Relaxed point defects in Bi7Ta3O18 (P1)

Each is one defect in a periodic cell, named by the atoms that it adds and removes. Nearby atoms may have rearranged, and its site needn't be the most stable one. Unless it was free, the lattice is the bulk crystal's, which may come from another functional.

Mo in place of one Ta atom (Bi28MoO72Ta11, charge -1, atomic moments summing to 1.9 μB), relaxed in HSE06:
112
Lattice="-6.6452 -7.6147 0.0371 -6.6654 7.6114 0.032 1.1461 3.792 -16.2097" pbc="T T T"
Bi -2.427 1.867 -15.963
Bi -2.397 5.667 -15.96
Bi -9.088 1.879 -15.943
Bi -9.049 5.666 -15.923
O -4.486 -1.655 -15.228
O -7.336 -0.012 -15.202
O -4.472 1.599 -15.197
O -4.49 5.941 -15.22
O -7.364 7.619 -15.201
O -4.498 9.198 -15.217
O -7.954 3.806 -15.055
O -1.293 3.823 -15.086
O -2.408 1.589 -13.656
O -9.067 5.997 -13.672
O -2.407 6.003 -13.699
O -9.07 1.582 -13.645
O -4.059 3.783 -13.558
O -10.726 3.782 -13.545
Bi -7.555 -0.009 -13.159
Ta -4.432 1.888 -13.156
Bi -7.566 7.611 -13.157
Ta -4.404 -1.932 -13.131
Ta -11.093 1.886 -13.137
Ta -4.416 5.683 -13.139
O -6.287 -2.288 -12.951
O -4.837 -0.023 -12.97
O -6.313 2.247 -13.015
Bi -7.927 3.793 -12.975
Bi -1.277 3.802 -13.008
O -6.298 5.319 -12.962
O -4.856 7.593 -12.974
O -6.326 9.857 -13.019
O -3.725 -2.109 -11.386
O -3.739 5.513 -11.388
O -10.488 2.078 -11.329
O -3.843 2.073 -11.346
O -9.467 0.009 -9.754
O -2.808 0.006 -9.783
O -8.003 2.324 -9.684
O -1.349 2.327 -9.715
Bi -6.272 -3.698 -9.617
O -7.97 -2.265 -9.635
Bi -6.271 3.909 -9.613
O -7.976 5.349 -9.625
Bi -6.655 -0.018 -9.502
Ta -9.825 1.905 -9.501
Ta -3.169 1.903 -9.514
Ta -3.22 5.739 -9.451
Bi -6.671 7.587 -9.51
Ta -3.21 -1.878 -9.444
O -5.218 -1.612 -9.18
O -5.231 5.998 -9.179
O -10.272 3.811 -9.109
O -3.62 3.815 -9.143
O -11.849 1.56 -8.967
O -5.196 1.561 -8.987
O -6.341 -3.869 -7.538
O -9.679 -1.565 -7.489
O -3.036 -1.565 -7.517
O -9.749 1.594 -7.472
O -3.084 1.603 -7.5
O -6.353 3.731 -7.536
O -6.91 0.098 -7.436
O -6.913 7.715 -7.443
Bi -11.955 1.826 -6.707
Bi -5.309 1.822 -6.708
Bi -2.026 3.805 -6.673
Bi -8.643 3.788 -6.621
Bi -2.107 -0.051 -6.205
Bi -8.77 -0.011 -6.179
Bi -5.392 -2.059 -6.099
Bi -5.421 5.565 -6.114
O -4.052 3.8 -5.694
O -10.69 3.817 -5.645
O -7.747 -2.229 -5.355
O -11.045 -0.05 -5.414
O -4.365 -0.07 -5.439
O -7.733 5.409 -5.406
O -7.755 2.261 -5.318
O -1.14 2.322 -5.324
O -5.569 -2.297 -3.866
O -5.58 5.337 -3.892
O -7.138 -0.01 -3.799
O -0.512 0.064 -3.809
O -5.556 2.178 -3.568
O -5.555 -5.395 -3.529
Ta -0.864 1.896 -3.423
Bi -3.989 -3.836 -3.304
Ta -7.58 -1.874 -3.315
O -2.779 -1.574 -3.265
Bi -4.412 0.053 -3.263
Ta -7.55 1.913 -3.34
Bi -4.052 3.732 -3.32
Mo -7.573 5.727 -3.325
O -9.427 -1.506 -3.187
Bi -11.128 0.056 -3.245
O -9.464 1.508 -3.228
O -2.816 1.568 -3.199
O -7.809 -3.781 -2.87
O -7.84 3.744 -2.864
O -7.055 -1.566 -1.471
O -7.06 5.991 -1.467
O -7.243 -6.001 -1.365
O -7.237 1.539 -1.398
O -4.493 3.859 -1.053
O -4.451 -3.759 -1.03
O -11.232 0 -0.564
O -4.567 0.001 -0.595
Bi -6.619 -3.863 -0.405
Bi -6.641 3.799 -0.429
Bi -0.023 0.014 -0.055
Bi -6.654 0.01 0.019

Mo in place of one Ta atom (Bi28MoO72Ta11, charge -2, atomic moments summing to 2.8 μB), relaxed in HSE06:
112
Lattice="-6.6452 -7.6147 0.0371 -6.6654 7.6114 0.032 1.1461 3.792 -16.2097" pbc="T T T"
Bi -9.116 1.878 -15.963
Bi -2.419 1.86 -16.018
Bi -2.426 5.674 -15.958
Bi -9.063 5.658 -15.926
O -4.471 -1.619 -15.206
O -7.335 -0.018 -15.201
O -4.473 1.587 -15.196
O -4.486 5.9 -15.197
O -7.387 7.637 -15.209
O -4.509 9.197 -15.205
O -7.957 3.815 -15.056
O -1.307 3.838 -15.091
O -9.056 5.988 -13.669
O -2.402 6.004 -13.696
O -9.078 1.578 -13.64
O -2.412 1.592 -13.645
O -10.723 3.781 -13.538
O -4.051 3.773 -13.541
Bi -7.557 -0.001 -13.164
Ta -4.43 1.881 -13.163
Bi -7.578 7.624 -13.167
Ta -4.406 -1.929 -13.137
Ta -11.096 1.883 -13.135
Ta -4.424 5.679 -13.146
O -4.846 -0.025 -12.951
O -6.316 2.244 -13.025
Bi -7.934 3.793 -12.98
Bi -1.295 3.808 -13.016
O -4.861 7.591 -12.967
O -6.33 9.86 -13.024
O -6.283 -2.293 -12.95
O -6.296 5.305 -12.95
O -3.715 -2.106 -11.395
O -3.728 5.507 -11.399
O -10.5 2.076 -11.328
O -3.859 2.064 -11.343
O -9.468 0.007 -9.775
O -2.802 0.003 -9.798
O -7.967 -2.27 -9.656
O -8.007 2.321 -9.68
O -1.353 2.323 -9.723
Bi -6.269 -3.703 -9.625
Bi -6.26 3.902 -9.61
O -7.974 5.34 -9.618
Ta -3.206 -1.88 -9.454
Bi -6.654 -0.017 -9.494
Ta -9.828 1.899 -9.501
Ta -3.174 1.897 -9.519
Ta -3.212 5.735 -9.463
Bi -6.667 7.585 -9.513
O -5.216 -1.614 -9.196
O -3.624 3.812 -9.154
O -5.227 5.993 -9.196
O -10.279 3.808 -9.123
O -11.854 1.558 -8.976
O -5.195 1.557 -8.985
O -6.34 -3.873 -7.55
O -9.664 -1.564 -7.514
O -3.043 -1.559 -7.537
O -9.759 1.584 -7.486
O -3.085 1.595 -7.51
O -6.33 3.716 -7.534
O -6.909 0.091 -7.431
O -6.9 7.723 -7.448
Bi -11.969 1.814 -6.7
Bi -5.298 1.819 -6.679
Bi -2.014 3.794 -6.677
Bi -8.643 3.782 -6.645
Bi -2.098 -0.064 -6.196
Bi -8.769 -0.011 -6.173
Bi -5.372 -2.053 -6.096
Bi -5.426 5.554 -6.106
O -4.045 3.772 -5.705
O -10.662 3.848 -5.648
O -7.734 5.407 -5.467
O -7.78 -2.241 -5.354
O -4.328 -0.115 -5.432
O -11.049 -0.042 -5.423
O -7.774 2.252 -5.345
O -1.131 2.305 -5.342
O -5.584 -2.308 -3.883
O -5.525 5.343 -3.91
O -7.163 -0.03 -3.846
O -0.511 0.054 -3.836
O -5.596 2.234 -3.622
O -5.562 -5.403 -3.539
Ta -7.541 1.893 -3.351
Ta -0.85 1.877 -3.424
Mo -7.56 5.7 -3.358
Bi -3.951 -3.785 -3.293
Ta -7.591 -1.886 -3.324
Bi -11.13 0.061 -3.254
O -9.462 1.491 -3.264
Bi -4.059 3.721 -3.335
O -9.428 -1.512 -3.163
Bi -4.371 -0.015 -3.219
O -2.813 1.539 -3.211
O -2.92 -1.614 -3.063
O -7.817 -3.793 -2.877
O -7.867 3.718 -2.837
O -7.036 -1.582 -1.484
O -7.238 -6.024 -1.373
O -7.231 1.488 -1.436
O -7.181 5.959 -1.311
O -4.524 3.901 -1.062
O -4.461 -3.754 -1.034
O -11.254 -0.009 -0.551
O -4.576 0.001 -0.6
Bi -6.698 3.884 -0.479
Bi -6.625 -3.856 -0.409
Bi -6.661 0.008 0.007
Bi -0.07 -0.006 -0.029

Mo in place of one Ta atom (Bi28MoO72Ta11, charge -3), loosely relaxed in HSE06:
112
Lattice="-6.6452 -7.6147 0.0371 -6.6654 7.6114 0.032 1.1461 3.792 -16.2097" pbc="T T T"
Bi -1.962 2.052 -16.131
Bi -9.123 2.062 -15.898
Bi -9.143 5.719 -15.925
Bi -2.421 5.81 -15.939
O -4.5 5.947 -15.171
O -4.572 9.251 -15.209
O -4.504 -1.54 -15.129
O -7.368 -0.001 -15.141
O -4.813 1.56 -15.06
O -7.387 7.892 -15.139
O -7.924 3.767 -15.013
O -1.293 3.83 -14.942
O -9.124 1.623 -13.636
O -9.085 6.024 -13.62
O -2.447 6.036 -13.621
O -10.747 3.802 -13.506
O -4.106 3.791 -13.546
O -2.483 1.65 -13.393
Ta -4.505 1.89 -13.172
Ta -4.474 -1.915 -13.11
Bi -7.625 0.037 -13.109
Ta -11.151 1.923 -13.11
Ta -4.458 5.707 -13.121
Bi -7.694 7.683 -13.108
Bi -7.964 3.835 -12.927
Bi -1.402 3.785 -12.881
O -6.319 5.324 -12.918
O -4.857 7.616 -12.94
O -6.359 9.907 -12.905
O -6.32 -2.286 -12.845
O -4.868 -0.014 -12.824
O -6.375 2.283 -12.793
O -3.726 -2.131 -11.359
O -3.769 5.474 -11.359
O -10.499 2.083 -11.311
O -3.964 2.139 -11.249
O -9.46 -0.008 -9.78
O -2.808 -0.002 -9.779
O -1.361 2.322 -9.764
Bi -6.262 -3.724 -9.655
O -8.001 2.312 -9.678
O -7.968 -2.283 -9.643
Bi -6.274 3.871 -9.634
O -7.971 5.33 -9.631
Ta -3.208 -1.895 -9.468
Bi -6.659 -0.048 -9.505
Ta -9.829 1.885 -9.488
Ta -3.195 1.9 -9.543
Ta -3.224 5.721 -9.458
Bi -6.67 7.581 -9.535
O -5.226 -1.636 -9.169
O -5.237 5.996 -9.168
O -10.267 3.793 -9.097
O -3.615 3.813 -9.084
O -11.856 1.544 -8.981
O -5.199 1.518 -8.95
O -6.34 -3.903 -7.582
O -9.685 -1.559 -7.498
O -3.048 -1.584 -7.523
O -9.737 1.548 -7.489
O -3.082 1.6 -7.484
O -6.336 3.699 -7.55
O -6.929 7.72 -7.471
O -6.917 0.074 -7.439
Bi -12.018 1.813 -6.679
Bi -5.29 1.776 -6.718
Bi -1.985 3.756 -6.704
Bi -8.639 3.755 -6.642
Bi -2.095 -0.086 -6.213
Bi -8.781 -0.008 -6.177
Bi -5.381 5.558 -6.221
Bi -5.379 -2.099 -6.131
O -10.695 3.77 -5.666
O -3.994 3.787 -5.692
O -4.409 -0.124 -5.485
O -7.702 5.418 -5.529
O -7.713 -2.25 -5.37
O -11.049 -0.063 -5.41
O -0.966 2.297 -5.441
O -7.796 2.213 -5.324
O -5.54 5.281 -4.042
O -5.541 -2.331 -3.877
O -7.051 7.648 -3.892
O -7.099 -0.04 -3.811
O -5.534 2.119 -3.628
O -5.532 -5.449 -3.526
O -2.821 1.532 -3.541
Ta -0.874 1.84 -3.449
Bi -4.039 3.737 -3.393
Mo -7.538 5.705 -3.412
Bi -4.038 -3.928 -3.28
Ta -7.554 -1.926 -3.337
Bi -4.512 0.134 -3.312
Ta -7.578 1.878 -3.317
O -9.404 -1.556 -3.192
O -2.575 -1.541 -3.243
Bi -11.173 -0.017 -3.228
O -9.471 1.482 -3.199
O -7.813 -3.829 -2.971
O -7.733 3.722 -2.925
O -6.513 5.87 -1.701
O -7.49 -6.149 -1.5
O -6.987 -1.607 -1.503
O -7.219 1.505 -1.427
O -4.491 -3.929 -1.096
O -4.507 3.706 -1.039
O -4.517 0.198 -0.75
O -11.178 0.103 -0.549
Bi -6.621 3.884 -0.462
Bi -6.591 -3.761 -0.266
Bi -0.354 -0.213 -0.214
Bi -6.53 0.001 0.003
